Relaxed crystal structures

Tl2BaF8 (C2/m), relaxed in r2SCAN:
{"group": "C2/m", "cell": {"a": 6.917, "b": 10.472, "c": 4.261, "beta": 99.79}, "sites": [["Tl", "4g", 0, 0.3249, 0], ["Ba", "2c", 0, 0, 0.5], ["F", "4h", 0, 0.2582, 0.5], ["F", "4i", 0.3919, 0, 0.7166], ["F", "8j", 0.1869, 0.138, 0.0628]]}

TlWF7 (R3), relaxed in r2SCAN:
{"group": "R3", "cell": {"a": 5.571, "c": 16.893}, "sites": [["W", "3a", 0, 0, 0], ["Tl", "3a", 0, 0, 0.5025], ["F", "3a", 0, 0, 0.1126], ["F", "9b", -0.0367, 0.306, 0.0274], ["F", "9b", 0.2364, 0.2701, -0.0756]]}

RbWF7 (R3), relaxed in r2SCAN:
{"group": "R3", "cell": {"a": 5.566, "c": 17.331}, "sites": [["W", "3a", 0, 0, 0], ["Rb", "3a", 0, 0, 0.4924], ["F", "3a", 0, 0, 0.1105], ["F", "9b", -0.0093, 0.3218, 0.028], ["F", "9b", 0.2494, 0.2598, -0.0726]]}

BaTeF8 (I-4), relaxed in r2SCAN:
{"group": "I-4", "cell": {"a": 5.441, "c": 11.525}, "sites": [["Te", "2a", 0, 0, 0], ["Ba", "2c", 0, 0.5, 0.25], ["F", "8g", 0.1834, 0.1164, 0.1402], ["F", "8g", -0.1783, 0.284, 0.0514]]}

BaXeF8 (I-4), relaxed in r2SCAN:
{"group": "I-4", "cell": {"a": 5.53, "c": 11.623}, "sites": [["Xe", "2a", 0, 0, 0], ["Ba", "2c", 0, 0.5, 0.25], ["F", "8g", 0.187, 0.1183, 0.1439], ["F", "8g", -0.1836, 0.2942, 0.0542]]}

BaXeF8 (P1), relaxed in r2SCAN:
{"group": "P1", "cell": {"a": 5.54, "b": 4.977, "c": 6.375, "alpha": 100.69, "beta": 117.17, "gamma": 87.23}, "sites": [["Ba", "1a", 0, 0, 0], ["Xe", "1a", 0.2866, 0.5146, 0.6118], ["F", "1a", -0.0567, 0.2832, 0.3996], ["F", "1a", 0.1238, 0.4374, 0.832], ["F", "1a", 0.163, 0.5829, 0.2691], ["F", "1a", 0.4044, 1.1833, 0.4463], ["F", "1a", 0.4526, -0.1722, 0.9188], ["F", "1a", 0.6037, 0.6836, 0.6107], ["F", "1a", 0.597, 0.3474, -0.1253], ["F", "1a", 1.0221, 0.8126, 0.5636]]}

TlIF6 (R3), relaxed in r2SCAN:
{"group": "R3", "cell": {"a": 7.281, "c": 9.418}, "sites": [["I", "3a", 0, 0, 0], ["Tl", "3a", 0, 0, 0.5524], ["F", "9b", 0.068, 0.2973, 0.0615], ["F", "9b", -0.0423, -0.2139, -0.1341]]}

TlIF6 (P1), relaxed in r2SCAN:
{"group": "P1", "cell": {"a": 4.813, "b": 5.407, "c": 5.591, "alpha": 84.52, "beta": 87.16, "gamma": 90.66}, "sites": [["I", "1a", 0, 0, 0], ["Tl", "1a", 0.5847, 0.5445, 0.5557], ["F", "1a", 0.1204, 0.3211, -0.2376], ["F", "1a", -0.2389, 0.0801, 0.2828], ["F", "1a", 0.2451, -0.2277, 0.1986], ["F", "1a", -0.2097, -0.3017, 0.049], ["F", "1a", 0.1245, -0.1541, -0.2789], ["F", "1a", -0.3314, 0.0795, -0.1673]]}

TlAtF6 (R-3), relaxed in r2SCAN:
{"group": "R-3", "cell": {"a": 7.74, "c": 7.959}, "sites": [["At", "3a", 0, 0, 0], ["Tl", "3b", 0, 0, 0.5], ["F", "18f", 0.0533, 0.2343, 0.1556]]}

TlWF7 (P3), relaxed in r2SCAN:
{"group": "P3", "cell": {"a": 5.693, "c": 5.639}, "sites": [["W", "1a", 0, 0, 0], ["Tl", "1b", "1/3", "2/3", 0.5594], ["F", "1a", 0, 0, 0.3343], ["F", "3d", 0.0884, 0.355, 0.0807], ["F", "3d", 0.28, 0.2062, -0.2243]]}

BaBr2F8 (I422), relaxed in PBEsol:
{"group": "I422", "cell": {"a": 6.067, "c": 11.409}, "sites": [["Ba", "2a", 0, 0, 0], ["Br", "4d", 0, 0.5, 0.25], ["F", "16k", 0.1502, 0.3359, 0.1307]]}

BaCl2F8 (I422), relaxed in r2SCAN:
{"group": "I422", "cell": {"a": 5.933, "c": 11.196}, "sites": [["Ba", "2a", 0, 0, 0], ["Cl", "4d", 0, 0.5, 0.25], ["F", "16k", 0.1505, 0.3453, 0.1351]]}

TlAtF6 (P3m1), relaxed in r2SCAN:
{"group": "P3m1", "cell": {"a": 6.674, "c": 4.342}, "sites": [["Tl", "1a", 0, 0, 0], ["At", "1b", "1/3", "2/3", 0.3806], ["F", "3d", 0.1598, 0.8402, 0.52], ["F", "3d", 0.4617, 0.5383, 0.0688]]}

TlAtF6 (Cmme), relaxed in r2SCAN:
{"group": "Cmme", "cell": {"a": 7.755, "b": 12.147, "c": 5.865}, "sites": [["At", "4a", 0.25, 0, 0], ["Tl", "4g", 0, 0.25, 0.4653], ["F", "8m", 0, 0.0682, 0.146], ["F", "16o", 0.313, 0.1178, 0.2392]]}
